Relaxed point defects in BaMgSbF (P4/nmm)

Each is one defect in a periodic cell, named by the atoms that it adds and removes. Nearby atoms may have rearranged, and its site needn't be the most stable one. Unless it was free, the lattice is the bulk crystal's, which may come from another functional.

One F vacancy (Ba12F11Mg12Sb12, charge +1), loosely relaxed in r2SCAN+rVV10:
47
Lattice="-4.5951 9.1901 0 -4.5951 0 -9.7108 -9.1901 -9.1901 0" pbc="T T T"
F -12.586 -5.78 -9.705
F -14.923 -3.476 -9.709
F -17.188 -1.115 -9.704
F -5.74 1.139 -9.709
F -10.326 5.743 -9.706
Ba -12.633 -3.453 -8.351
Ba -8.033 -3.45 -8.36
Ba -8.036 1.15 -8.363
Ba -12.747 -8.049 -8.267
Ba -12.517 1.148 -8.293
Ba -8.036 5.742 -8.345
Sb -10.333 -5.804 -6.623
Sb -10.335 -1.151 -6.579
Sb -14.919 -1.099 -6.618
Sb -5.761 -1.129 -6.557
Sb -10.32 3.443 -6.569
Sb -5.765 3.434 -6.562
Mg -12.636 -5.769 -4.872
Mg -10.343 -3.479 -4.915
Mg -12.628 -1.139 -4.863
Mg -3.438 -1.123 -4.867
Mg -12.63 3.421 -4.872
Mg -10.331 5.756 -4.872
Mg -5.741 5.759 -4.896
Mg -10.327 -8.047 -4.821
Mg -8.054 -1.133 -4.842
Mg -10.324 1.146 -4.84
Mg -5.764 1.151 -4.797
Mg -8.044 3.441 -4.829
Sb -12.632 -3.458 -3.178
Sb -8.055 -3.459 -3.168
Sb -8.024 5.765 -3.155
Sb -12.591 1.141 -3.092
Sb -8.082 1.151 -3.057
Sb -3.443 1.153 -3.121
Ba -10.335 -5.763 -1.357
Ba -10.346 -1.285 -1.445
Ba -5.746 -1.131 -1.358
Ba -5.742 3.459 -1.36
Ba -10.341 3.58 -1.447
Ba -5.737 8.036 -1.353
F -5.748 -3.426 -0.004
F -3.447 -1.152 -0.002
F -8.092 -1.119 -0.005
F -5.728 1.156 -0.007
F -8.086 3.415 -0.007
F -3.444 3.461 -0.003

One Sb vacancy (Ba12F12Mg12Sb11, charge +3), loosely relaxed in r2SCAN+rVV10:
47
Lattice="-4.5951 9.1901 0 -4.5951 0 -9.7108 -9.1901 -9.1901 0" pbc="T T T"
F -12.62 -5.738 -9.668
F -14.916 -3.452 -9.662
F -10.34 -3.468 -9.675
F -17.226 -1.191 -9.686
F -12.651 -1.154 -9.678
F -14.921 1.136 -9.702
F -12.659 3.49 -9.682
F -10.343 5.764 -9.676
Ba -12.635 -8.061 -8.398
Ba -8.056 -3.405 -8.351
Ba -8.07 1.148 -8.355
Ba -12.59 1.158 -8.41
Ba -8.037 5.687 -8.384
Ba -12.616 -3.437 -8.346
Sb -10.319 -5.772 -6.558
Sb -14.929 -1.171 -6.558
Sb -10.348 -1.171 -6.562
Sb -5.751 -1.126 -6.559
Sb -10.344 3.468 -6.57
Sb -5.746 3.46 -6.556
Mg -8.051 7.836 -5.052
Mg -12.619 -5.551 -5.041
Mg -14.67 1.126 -5.041
Mg -5.998 1.162 -5.035
Mg -10.339 1.15 -4.895
Mg -8.004 -5.723 -4.801
Mg -10.283 -3.45 -4.814
Mg -5.797 -3.448 -4.821
Mg -12.592 -1.222 -4.823
Mg -8.078 -1.169 -4.802
Mg -8.089 3.519 -4.828
Mg -5.741 5.741 -4.766
Sb -12.608 -3.564 -3.098
Sb -8.04 -3.447 -3.079
Sb -12.675 1.112 -3.113
Sb -7.992 1.19 -3.111
Sb -8.064 5.863 -3.103
Ba -10.266 -5.699 -1.297
Ba -10.338 -1.154 -1.326
Ba -5.801 -1.21 -1.294
Ba -10.346 3.437 -1.33
Ba -5.814 3.511 -1.298
Ba -5.691 8.01 -1.302
F -3.441 -1.084 -0.082
F -1.205 1.148 -0.075
F -5.684 1.154 -0.117
F -3.447 3.384 -0.088

One Sb vacancy (Ba12F12Mg12Sb11, charge -3), loosely relaxed in r2SCAN+rVV10:
47
Lattice="-4.5951 9.1901 0 -4.5951 0 -9.7108 -9.1901 -9.1901 0" pbc="T T T"
Ba -8.041 -3.451 -8.4
Ba -8.03 5.759 -8.4
Ba -12.634 -8.025 -8.298
Ba -12.647 -3.424 -8.334
Ba -12.64 1.146 -8.324
Ba -8.005 1.138 -8.278
Sb -10.335 -5.687 -6.658
Sb -5.767 3.491 -6.696
Sb -5.704 -1.164 -6.642
Sb -15.009 -1.081 -6.562
Sb -10.35 -1.115 -6.575
Sb -10.333 3.412 -6.578
Mg -10.372 -3.443 -4.916
Mg -7.957 -1.115 -4.918
Mg -12.74 -1.037 -4.869
Mg -7.948 3.335 -4.9
Mg -12.713 3.383 -4.911
Mg -10.275 5.735 -4.911
Mg -5.773 5.756 -4.941
Mg -12.65 -5.815 -4.755
Mg -10.331 1.15 -4.771
Mg -3.459 -1.082 -4.503
Mg -5.351 1.108 -4.504
Mg -10.801 -8.04 -4.324
Sb -8.034 -3.465 -3.214
Sb -12.651 -3.373 -3.173
Sb -7.994 1.113 -3.155
Sb -12.643 1.194 -3.12
Sb -8.02 5.574 -3.131
Ba -5.723 3.388 -1.458
Ba -10.332 -5.732 -1.402
Ba -5.736 -1.152 -1.425
Ba -10.331 -1.106 -1.43
Ba -10.337 3.418 -1.384
Ba -5.742 8.031 -1.37
F -10.326 -3.404 -0.083
F -5.753 -3.435 -0.057
F -3.462 -1.104 -0.066
F -3.457 3.369 -0.103
F -5.745 5.655 -0.052
F -8.041 -5.718 -0.018
F -12.6 -1.103 -0.035
F -8.048 -1.129 -0.023
F -10.327 1.149 0
F -5.677 1.123 -0.042
F -1.182 1.149 -0.039
F -8.006 3.412 -0.027

One Sb vacancy (Ba12F12Mg12Sb11, charge +1), relaxed in r2SCAN+rVV10:
47
Lattice="-4.5951 9.1901 0 -4.5951 0 -9.7108 -9.1901 -9.1901 0" pbc="T T T"
F -12.64 -5.73 -9.702
F -14.918 -3.46 -9.692
F -10.347 -3.445 -9.69
F -12.639 -1.159 -9.697
F -12.641 3.481 -9.699
F -10.342 5.746 -9.691
Ba -12.643 -8.05 -8.385
Ba -12.618 1.151 -8.382
Ba -12.63 -3.451 -8.315
Ba -8.049 -3.419 -8.341
Ba -8.039 1.149 -8.311
Ba -8.034 5.715 -8.348
Sb -10.343 -5.762 -6.581
Sb -14.942 -1.152 -6.573
Sb -10.338 -1.143 -6.557
Sb -5.728 -1.137 -6.579
Sb -10.335 3.443 -6.564
Sb -5.738 3.439 -6.567
Mg -10.383 -8.049 -4.894
Mg -12.632 -5.825 -4.877
Mg -10.338 -3.462 -4.857
Mg -5.742 -3.436 -4.859
Mg -12.643 -1.165 -4.851
Mg -8.032 -1.137 -4.85
Mg -3.444 -1.074 -4.878
Mg -5.685 1.151 -4.876
Mg -12.641 3.436 -4.856
Mg -10.339 1.15 -4.841
Mg -8.038 3.463 -4.846
Mg -5.746 5.742 -4.85
Sb -12.634 -3.526 -3.139
Sb -8.041 -3.444 -3.146
Sb -12.686 1.131 -3.132
Sb -7.987 1.168 -3.125
Sb -8.047 5.821 -3.134
Ba -10.334 -1.165 -1.352
Ba -10.309 -5.712 -1.348
Ba -5.774 -1.182 -1.341
Ba -10.344 3.46 -1.35
Ba -5.77 3.482 -1.336
Ba -5.716 8.007 -1.346
F -3.442 -1.096 -0.056
F -5.677 1.149 -0.075
F -1.206 1.143 -0.076
F -3.444 3.391 -0.058
F -12.638 -1.18 0
F -10.334 1.142 -0.019

One Sb vacancy (Ba12F12Mg12Sb11, charge -1, atomic moments summing to 0.5 μB), loosely relaxed in r2SCAN+rVV10:
47
Lattice="-4.5951 9.1901 0 -4.5951 0 -9.7108 -9.1901 -9.1901 0" pbc="T T T"
Ba -8.042 -3.432 -8.373
Ba -12.631 1.144 -8.359
Ba -8.025 5.732 -8.364
Ba -12.649 -8.041 -8.345
Ba -12.644 -3.447 -8.323
Ba -8.013 1.147 -8.297
Sb -10.353 -5.754 -6.602
Sb -14.952 -1.138 -6.582
Sb -10.345 -1.148 -6.57
Sb -5.711 -1.141 -6.591
Sb -10.333 3.443 -6.573
Sb -5.749 3.435 -6.598
Mg -10.366 -3.462 -4.885
Mg -12.68 -1.101 -4.867
Mg -8.005 -1.12 -4.882
Mg -12.666 3.41 -4.887
Mg -8.004 3.4 -4.861
Mg -5.751 5.743 -4.892
Mg -10.301 5.752 -4.882
Mg -10.337 1.148 -4.814
Mg -10.532 -8.036 -4.673
Mg -12.646 -5.859 -4.728
Mg -3.439 -1.027 -4.685
Mg -5.549 1.144 -4.68
Sb -8.037 -3.451 -3.197
Sb -12.644 -3.407 -3.151
Sb -8.026 1.141 -3.123
Sb -12.646 1.153 -3.119
Sb -8.031 5.7 -3.135
Ba -10.336 -5.734 -1.398
Ba -5.748 -1.153 -1.4
Ba -10.341 -1.141 -1.375
Ba -10.342 3.439 -1.365
Ba -5.743 3.439 -1.408
Ba -5.732 8.032 -1.401
F -3.444 -1.093 -0.072
F -5.675 1.142 -0.056
F -1.201 1.144 -0.077
F -3.45 3.385 -0.073
F -8.052 -5.732 -0.01
F -10.326 -3.451 -0.028
F -5.754 -3.435 -0.016
F -12.639 -1.15 -0.013
F -8.037 -1.152 -0.011
F -10.339 1.145 -0.003
F -8.026 3.452 -0.009
F -5.74 5.722 -0.022

One Sb vacancy (Ba12F12Mg12Sb11, charge -2, atomic moments summing to 0.2 μB), loosely relaxed in r2SCAN+rVV10:
47
Lattice="-4.5951 9.1901 0 -4.5951 0 -9.7108 -9.1901 -9.1901 0" pbc="T T T"
Ba -8.042 -3.439 -8.364
Ba -8.031 5.751 -8.393
Ba -12.637 -8.034 -8.318
Ba -12.646 -3.447 -8.325
Ba -12.637 1.137 -8.338
Ba -8.011 1.151 -8.295
Sb -5.776 3.473 -6.693
Sb -10.382 -5.761 -6.569
Sb -14.951 -1.119 -6.62
Sb -10.349 -1.14 -6.565
Sb -5.686 -1.143 -6.566
Sb -10.343 3.437 -6.575
Mg -10.371 -3.471 -4.887
Mg -12.705 -1.083 -4.87
Mg -7.993 -1.116 -4.888
Mg -12.678 3.394 -4.882
Mg -7.983 3.381 -4.884
Mg -10.29 5.751 -4.888
Mg -5.765 5.753 -4.937
Mg -10.326 1.149 -4.802
Mg -12.714 -5.886 -4.723
Mg -3.396 -0.986 -4.596
Mg -5.523 1.187 -4.632
Mg -10.591 -8.069 -4.518
Sb -12.649 -3.417 -3.175
Sb -8.031 -3.449 -3.186
Sb -8.037 5.668 -3.157
Sb -8.021 1.12 -3.127
Sb -12.613 1.163 -3.117
Ba -10.336 -5.751 -1.4
Ba -10.324 -1.132 -1.395
Ba -5.729 -1.142 -1.434
Ba -10.334 3.447 -1.376
Ba -5.755 3.418 -1.432
Ba -5.734 8.027 -1.387
F -10.32 -3.441 -0.065
F -3.451 -1.103 -0.065
F -5.679 1.131 -0.054
F -1.185 1.139 -0.054
F -3.465 3.375 -0.108
F -8.045 -5.728 -0.017
F -5.748 -3.421 -0.02
F -12.612 -1.126 -0.025
F -8.018 -1.148 -0.031
F -10.328 1.155 -0.006
F -8.033 3.443 -0.001
F -5.759 5.692 -0.017

One interstitial F atom (Ba12F13Mg12Sb12, charge +1), loosely relaxed in r2SCAN+rVV10:
49
Lattice="-4.5951 9.1901 0 -4.5951 0 -9.7108 -9.1901 -9.1901 0" pbc="T T T"
F -14.968 1.08 -9.688
Ba -8.088 -3.538 -8.47
Ba -12.673 -8.12 -8.362
Ba -12.611 -3.528 -8.44
Ba -12.641 1.109 -8.396
Ba -8.064 1.076 -8.386
Ba -8.067 5.66 -8.422
F -10.104 -5.461 -8.267
Sb -14.941 -1.266 -6.675
Sb -5.778 -1.232 -6.656
Sb -10.334 -1.282 -6.633
Sb -10.383 3.368 -6.611
Sb -5.82 3.384 -6.629
Sb -10.405 -5.901 -6.206
Mg -8.086 7.948 -4.96
Mg -12.628 -1.261 -4.94
Mg -8.039 -1.229 -4.886
Mg -10.335 1.036 -4.909
Mg -5.805 1.063 -4.94
Mg -8.092 3.393 -4.862
Mg -10.359 5.695 -4.891
Mg -5.807 5.706 -4.892
Mg -12.867 -5.733 -4.844
Mg -10.325 -3.428 -4.755
Mg -14.887 0.823 -4.838
Mg -12.526 3.395 -4.765
Sb -3.43 1.113 -3.262
Sb -12.621 1.047 -3.163
Sb -8.066 1.093 -3.167
Sb -8.073 5.708 -3.166
Sb -12.677 -3.488 -3.142
Sb -8.029 -3.502 -3.099
Ba -10.352 -5.818 -1.392
Ba -5.758 -1.154 -1.437
Ba -5.741 3.379 -1.427
Ba -5.765 7.976 -1.367
Ba -10.352 -1.201 -1.338
Ba -10.336 3.396 -1.324
F -5.776 -3.386 -0.143
F -3.465 -1.189 -0.058
F -7.959 3.35 -0.109
F -3.462 3.362 -0.05
F -5.762 5.664 -0.058
F -8.08 -5.841 -0.01
F -10.338 -3.522 -0.036
F -12.662 -1.2 -0.022
F -8.047 -1.185 -0.013
F -5.75 1.092 -0.038
F -1.166 1.082 -0.029

One interstitial Sb atom (Ba12F12Mg12Sb13, charge +1), loosely relaxed in r2SCAN+rVV10:
49
Lattice="-4.5951 9.1901 0 -4.5951 0 -9.7108 -9.1901 -9.1901 0" pbc="T T T"
F -10.331 -3.477 -9.666
F -14.935 -3.428 -9.674
F -12.667 -1.196 -9.663
Ba -12.495 -7.954 -9.566
F -8.05 -1.242 -9.635
F -10.41 1.123 -9.624
F -12.676 3.449 -9.637
F -8.038 3.527 -9.64
F -10.371 5.74 -9.634
Ba -8.026 1.141 -8.426
Ba -12.647 -3.457 -8.303
Ba -8.07 -3.483 -8.283
Ba -12.665 1.12 -8.293
Ba -8.047 5.785 -8.317
Sb -10.351 -1.162 -6.599
Sb -10.31 3.44 -6.594
Sb -5.706 3.383 -6.556
Sb -10.449 -5.817 -6.543
Sb -15.046 -1.167 -6.506
Sb -5.733 -1.164 -6.523
Sb -3.647 0.998 -6.507
Mg -10.387 -3.46 -4.896
Mg -12.655 -1.134 -4.876
Mg -10.326 1.141 -4.899
Mg -12.656 3.424 -4.919
Mg -8.028 3.368 -4.869
Mg -8.064 -1.119 -4.847
Mg -10.299 5.698 -4.836
Mg -5.747 5.7 -4.819
Mg -10.453 -8.057 -4.65
Mg -12.681 -5.797 -4.647
Mg -3.486 -1.156 -4.564
Mg -5.743 1.127 -4.551
Sb -8.045 -3.457 -3.227
Sb -12.629 1.155 -3.218
Sb -12.654 -3.409 -3.132
Sb -8.085 1.138 -3.093
Sb -8.015 5.658 -3.105
Sb -3.497 1.138 -2.731
Ba -10.235 -1.265 -1.48
Ba -10.235 3.55 -1.471
Ba -10.444 -5.624 -1.415
Ba -5.82 7.94 -1.359
Ba -5.779 -1.178 -1.252
Ba -5.772 3.437 -1.224
F -8.046 -5.452 -0.264
F -10.026 1.119 -0.275
F -12.616 -1.31 -0.193
F -1.234 1.153 -0.144

One interstitial Sb atom (Ba12F12Mg12Sb13, charge +3), loosely relaxed in r2SCAN+rVV10:
49
Lattice="-4.5951 9.1901 0 -4.5951 0 -9.7108 -9.1901 -9.1901 0" pbc="T T T"
F -14.941 -3.426 -9.669
F -12.685 -1.122 -9.657
F -14.929 1.148 -9.679
F -8.166 -1.126 -9.594
F -5.73 1.324 -9.55
F -10.325 5.583 -9.55
F -17.01 -1.151 -9.422
Ba -12.611 -3.443 -8.413
Ba -12.602 1.196 -8.394
Ba -12.571 -7.927 -8.292
Ba -8.104 -3.505 -8.336
Ba -8.136 1.229 -8.319
Ba -7.999 5.616 -8.273
Sb -10.345 -5.636 -6.636
Sb -10.297 -1.142 -6.64
Sb -5.861 -1.147 -6.639
Sb -5.753 3.357 -6.634
Sb -14.932 -1.141 -6.538
Sb -10.361 3.442 -6.54
Mg -10.314 -7.776 -4.986
Mg -12.409 -1.149 -4.974
Mg -3.706 -1.146 -5.029
Mg -5.756 5.498 -4.957
Mg -12.639 -5.718 -4.936
Mg -8.041 -5.694 -4.855
Mg -10.302 -3.411 -4.857
Mg -5.815 -3.444 -4.888
Mg -10.317 1.144 -4.877
Mg -5.816 1.134 -4.873
Mg -8.069 3.409 -4.867
Mg -8.08 -1.139 -4.812
Sb -5.793 8.067 -3.612
Sb -3.408 1.142 -3.186
Sb -8.03 5.791 -3.18
Sb -12.688 -3.422 -3.145
Sb -8.052 -3.443 -3.103
Sb -12.689 1.121 -3.144
Sb -8.054 1.169 -3.108
Ba -10.342 3.439 -1.356
Ba -5.766 3.456 -1.367
Ba -10.334 -5.715 -1.329
Ba -10.336 -1.141 -1.342
Ba -5.771 -1.139 -1.318
Ba -5.682 8.054 -0.485
F -8.027 -5.735 -0.023
F -5.744 -3.462 -0.047
F -5.752 1.182 -0.039
F -8.056 3.457 -0.041
F -3.464 3.453 -0.047

One interstitial Sb atom (Ba12F12Mg12Sb13, charge -1), loosely relaxed in r2SCAN+rVV10:
49
Lattice="-4.5951 9.1901 0 -4.5951 0 -9.7108 -9.1901 -9.1901 0" pbc="T T T"
F -12.625 -1.137 -9.665
F -12.629 3.355 -9.71
Ba -8.1 -3.51 -8.583
Ba -8.098 1.268 -8.601
Ba -12.5 -7.906 -8.502
Ba -7.865 5.719 -8.505
Ba -12.616 -3.403 -8.281
Ba -12.605 1.132 -8.286
Sb -10.308 -5.724 -6.555
Sb -5.712 -2.467 -6.634
Sb -10.241 -1.168 -6.622
Sb -14.978 -1.07 -6.552
Sb -5.741 0.284 -6.611
Sb -10.287 3.324 -6.527
Sb -5.71 3.653 -6.462
Mg -7.784 -1.129 -5.022
Mg -3.67 -1.095 -4.983
Mg -10.262 -3.39 -4.893
Mg -12.592 -1.118 -4.91
Mg -10.245 1.069 -4.878
Mg -12.61 3.446 -4.868
Mg -10.346 -8.031 -4.839
Mg -12.577 -5.674 -4.813
Mg -8.013 3.472 -4.816
Mg -5.763 5.892 -4.79
Mg -10.303 5.428 -4.387
Mg -5.703 1.528 -4.344
Sb -12.585 1.152 -3.155
Sb -12.577 -3.366 -3.138
Sb -8.085 -3.419 -3.069
Sb -8.086 1.15 -3.028
Sb -3.339 1.181 -2.999
Sb -7.97 5.79 -2.974
Ba -10.255 -5.68 -1.457
Ba -10.278 -1.123 -1.393
Ba -10.318 3.432 -1.358
Ba -5.745 3.497 -1.362
Ba -5.775 -1.133 -1.35
Ba -5.676 8.091 -1.324
F -5.838 1.174 -0.058
F -1.059 1.265 -0.136
F -3.388 3.527 -0.135
F -5.661 5.739 -0.122
F -8.003 -5.633 -0.028
F -10.184 -3.41 -0.047
F -5.844 -3.438 -0.049
F -12.564 -1.092 -0.007
F -3.431 -1.116 -0.023
F -10.215 1.15 -0.03

One interstitial Sb atom (Ba12F12Mg12Sb13, charge -3), loosely relaxed in r2SCAN+rVV10:
49
Lattice="-4.5951 9.1901 0 -4.5951 0 -9.7108 -9.1901 -9.1901 0" pbc="T T T"
F -14.927 -3.444 -9.67
F -10.325 -3.438 -9.672
F -12.616 3.399 -9.664
F -10.351 5.712 -9.699
F -8.049 -1.189 -9.612
F -12.632 -1.136 -9.616
F -8.063 3.5 -9.607
F -10.411 1.158 -9.542
Ba -12.541 -8.051 -9.431
Ba -12.619 -3.486 -8.288
Ba -8.034 -3.48 -8.308
Ba -8.01 1.149 -8.323
Ba -8.062 5.794 -8.288
Ba -12.665 1.152 -8.176
Sb -10.175 -5.529 -6.502
Sb -5.918 -1.381 -6.529
Sb -14.78 -1.304 -6.513
Sb -10.33 -1.13 -6.534
Sb -10.32 3.41 -6.52
Sb -5.94 3.636 -6.542
Sb -12.688 -8.018 -6.4
Mg -10.43 -8.027 -4.876
Mg -12.673 -5.763 -4.871
Mg -3.481 -1.108 -4.88
Mg -5.722 1.145 -4.863
Mg -8.01 -5.661 -4.812
Mg -5.786 -3.486 -4.8
Mg -10.279 -3.402 -4.79
Mg -12.613 -1.23 -4.834
Mg -8.044 -1.215 -4.81
Mg -10.31 1.14 -4.844
Mg -8.053 3.507 -4.811
Mg -5.758 5.743 -4.806
Sb -12.638 1.147 -3.2
Sb -12.621 -3.464 -3.068
Sb -8.026 1.143 -3.135
Sb -8.016 -3.429 -2.974
Sb -8.078 5.765 -3.042
Sb -3.502 1.135 -2.817
Ba -10.462 -5.674 -1.396
Ba -10.211 -1.245 -1.418
Ba -10.211 3.553 -1.429
Ba -5.865 7.953 -1.419
Ba -5.746 -1.106 -1.267
Ba -5.737 3.407 -1.3
F -8.029 -5.554 -0.203
F -12.637 -1.352 -0.223
F -10.034 1.157 -0.198
F -1.265 1.13 -0.108

One interstitial Sb atom (Ba12F12Mg12Sb13, charge +2, atomic moments summing to 0.5 μB), loosely relaxed in r2SCAN+rVV10:
49
Lattice="-4.5951 9.1901 0 -4.5951 0 -9.7108 -9.1901 -9.1901 0" pbc="T T T"
F -17.028 -1.153 -9.459
F -8.223 -1.131 -9.52
F -5.748 1.357 -9.506
F -10.341 5.544 -9.5
Ba -12.609 -3.438 -8.454
Ba -12.607 1.188 -8.426
Ba -12.541 -7.907 -8.316
Ba -8.128 -3.527 -8.279
Ba -8.156 1.242 -8.272
Ba -7.966 5.602 -8.289
Sb -14.899 -1.134 -6.782
Sb -10.354 -5.653 -6.601
Sb -10.327 -1.135 -6.601
Sb -5.84 -1.148 -6.559
Sb -5.733 3.373 -6.599
Sb -10.372 3.448 -6.517
Mg -14.906 1.247 -5.063
Mg -5.725 5.655 -5.052
Mg -8.118 8.046 -5.132
Mg -12.571 -1.143 -5.025
Mg -12.637 -5.719 -4.897
Mg -5.799 -3.432 -4.854
Mg -8.037 3.418 -4.862
Mg -8.076 -5.712 -4.83
Mg -10.347 -3.391 -4.836
Mg -8.096 -1.137 -4.8
Mg -10.35 1.135 -4.841
Mg -5.784 1.123 -4.843
Sb -5.834 8.048 -3.36
Sb -3.393 1.127 -3.201
Sb -8.006 5.797 -3.203
Sb -12.708 -3.413 -3.139
Sb -8.07 -3.428 -3.098
Sb -12.709 1.103 -3.146
Sb -8.049 1.157 -3.1
Ba -10.345 -5.747 -1.368
Ba -5.731 -1.13 -1.368
Ba -10.335 3.467 -1.402
Ba -5.765 3.467 -1.38
Ba -10.338 -1.14 -1.318
Ba -5.716 8.053 -0.288
F -8.018 -5.73 -0.058
F -5.72 -3.452 -0.06
F -10.346 -3.483 -0.022
F -8.015 -1.12 -0.031
F -10.329 1.208 -0.036
F -5.736 1.187 -0.046
F -3.467 3.434 -0.044
F -8.062 3.474 -0.044

One interstitial Sb atom (Ba12F12Mg12Sb13, charge -2, atomic moments summing to 0.4 μB), loosely relaxed in r2SCAN+rVV10:
49
Lattice="-4.5951 9.1901 0 -4.5951 0 -9.7108 -9.1901 -9.1901 0" pbc="T T T"
F -14.934 -3.442 -9.653
F -10.326 -3.444 -9.667
F -12.617 3.413 -9.663
F -10.34 5.717 -9.686
F -8.05 -1.198 -9.627
F -12.639 -1.139 -9.607
F -10.402 1.156 -9.563
F -8.053 3.503 -9.612
Ba -17.125 1.117 -9.483
Ba -12.622 -3.477 -8.291
Ba -8.032 -3.478 -8.3
Ba -8.007 1.133 -8.34
Ba -8.06 5.776 -8.271
Ba -12.656 1.165 -8.199
Sb -10.165 -5.537 -6.49
Sb -5.926 -1.377 -6.513
Sb -14.921 -1.197 -6.525
Sb -10.35 -1.131 -6.543
Sb -10.295 3.408 -6.524
Sb -5.804 3.536 -6.538
Sb -12.733 -7.984 -6.443
Mg -12.652 -1.185 -4.867
Mg -10.308 1.137 -4.853
Mg -10.444 -7.964 -4.838
Mg -12.608 -5.751 -4.789
Mg -7.994 -5.656 -4.814
Mg -5.785 -3.498 -4.796
Mg -10.281 -3.39 -4.791
Mg -8.061 -1.22 -4.807
Mg -3.541 -1.101 -4.807
Mg -5.732 1.078 -4.795
Mg -8.015 3.461 -4.827
Mg -5.758 5.751 -4.839
Sb -12.642 1.154 -3.218
Sb -12.642 -3.432 -3.096
Sb -8.036 1.137 -3.129
Sb -8.052 5.742 -3.076
Sb -8.019 -3.434 -2.977
Sb -3.496 1.143 -2.818
Ba -10.451 -5.658 -1.387
Ba -10.207 -1.253 -1.423
Ba -10.208 3.557 -1.43
Ba -5.86 7.939 -1.418
Ba -5.754 -1.119 -1.258
Ba -5.739 3.42 -1.294
F -8.022 -5.559 -0.191
F -12.637 -1.381 -0.218
F -10.027 1.156 -0.214
F -1.261 1.13 -0.126

One interstitial Ba atom (Ba13F12Mg12Sb12, charge +2), loosely relaxed in r2SCAN+rVV10:
49
Lattice="-4.5951 9.1901 0 -4.5951 0 -9.7108 -9.1901 -9.1901 0" pbc="T T T"
F -14.925 -3.45 -9.615
F -10.32 -3.442 -9.622
F -12.624 -1.167 -9.605
F -8.063 -1.166 -9.637
F -10.338 1.141 -9.642
F -12.633 3.45 -9.61
F -8.051 3.47 -9.648
F -10.364 5.728 -9.637
Ba -12.619 -3.455 -8.264
Ba -8.039 -3.451 -8.259
Ba -12.624 1.144 -8.273
Ba -8.053 1.15 -8.297
Ba -8.05 5.743 -8.28
Ba -12.611 -8.031 -6.807
Sb -10.299 -1.175 -6.56
Sb -10.309 3.468 -6.563
Sb -5.765 -1.164 -6.469
Sb -5.769 3.473 -6.459
Sb -10.309 -5.708 -6.428
Sb -14.91 -1.189 -6.443
Mg -12.561 -1.203 -4.87
Mg -10.219 1.144 -4.95
Mg -5.751 -3.47 -4.804
Mg -10.297 -3.404 -4.777
Mg -8.055 -1.164 -4.774
Mg -8.075 3.442 -4.793
Mg -12.559 3.512 -4.841
Mg -12.647 -5.58 -4.66
Mg -14.808 1.143 -4.655
Mg -5.9 1.151 -4.655
Mg -5.749 5.733 -4.744
Mg -8.072 7.897 -4.666
Sb -12.471 1.147 -3.303
Sb -3.461 1.153 -3.153
Sb -8.006 -3.452 -3.073
Sb -12.638 -3.363 -3.037
Sb -8.101 1.151 -3.033
Sb -8.054 5.681 -3.042
Ba -10.488 -5.577 -1.404
Ba -10.186 -1.267 -1.361
Ba -5.914 7.876 -1.383
Ba -5.761 -1.15 -1.252
Ba -10.216 3.572 -1.347
Ba -5.759 3.431 -1.244
Ba -12.716 1.136 -0.188
F -1.419 1.149 -0.226
F -8.062 -5.554 -0.132
F -12.656 -1.351 -0.142
F -10.201 1.14 -0.063

One interstitial Ba atom (Ba13F12Mg12Sb12, charge +1, atomic moments summing to 0.4 μB), loosely relaxed in r2SCAN+rVV10:
49
Lattice="-4.5951 9.1901 0 -4.5951 0 -9.7108 -9.1901 -9.1901 0" pbc="T T T"
F -8.049 3.47 -9.654
F -14.92 -3.448 -9.627
F -10.32 -3.439 -9.63
F -12.623 -1.167 -9.606
F -8.065 -1.168 -9.643
F -10.336 1.143 -9.625
F -12.625 3.447 -9.614
F -10.363 5.723 -9.646
Ba -12.621 -3.458 -8.264
Ba -8.039 -3.449 -8.263
Ba -12.64 1.144 -8.267
Ba -8.012 1.15 -8.304
Ba -8.044 5.742 -8.283
Ba -12.617 -8.028 -6.739
Sb -10.31 -1.158 -6.544
Sb -5.772 -1.19 -6.492
Sb -10.311 3.462 -6.55
Sb -5.778 3.491 -6.453
Sb -10.301 -5.679 -6.442
Sb -14.909 -1.212 -6.435
Mg -10.252 1.151 -4.911
Mg -7.983 -5.683 -4.824
Mg -5.754 -3.466 -4.802
Mg -10.298 -3.406 -4.775
Mg -12.582 -1.189 -4.84
Mg -8.044 -1.163 -4.786
Mg -8.069 3.449 -4.789
Mg -12.642 -5.585 -4.659
Mg -5.881 1.146 -4.685
Mg -14.832 1.152 -4.683
Mg -5.748 5.732 -4.726
Mg -8.078 7.896 -4.667
Sb -12.512 1.159 -3.244
Sb -8.007 -3.439 -3.071
Sb -3.471 1.149 -3.143
Sb -8.089 1.151 -3.052
Sb -12.63 -3.37 -3.03
Sb -8.064 5.682 -3.028
Ba -10.467 -5.599 -1.411
Ba -10.192 -1.255 -1.375
Ba -5.903 7.891 -1.398
Ba -5.759 -1.14 -1.253
Ba -5.753 3.423 -1.253
Ba -10.226 3.555 -1.349
F -1.448 1.144 -0.305
F -12.649 -1.371 -0.17
F -8.055 -5.548 -0.148
Ba -12.702 1.125 -0.094
F -10.142 1.137 -0.14
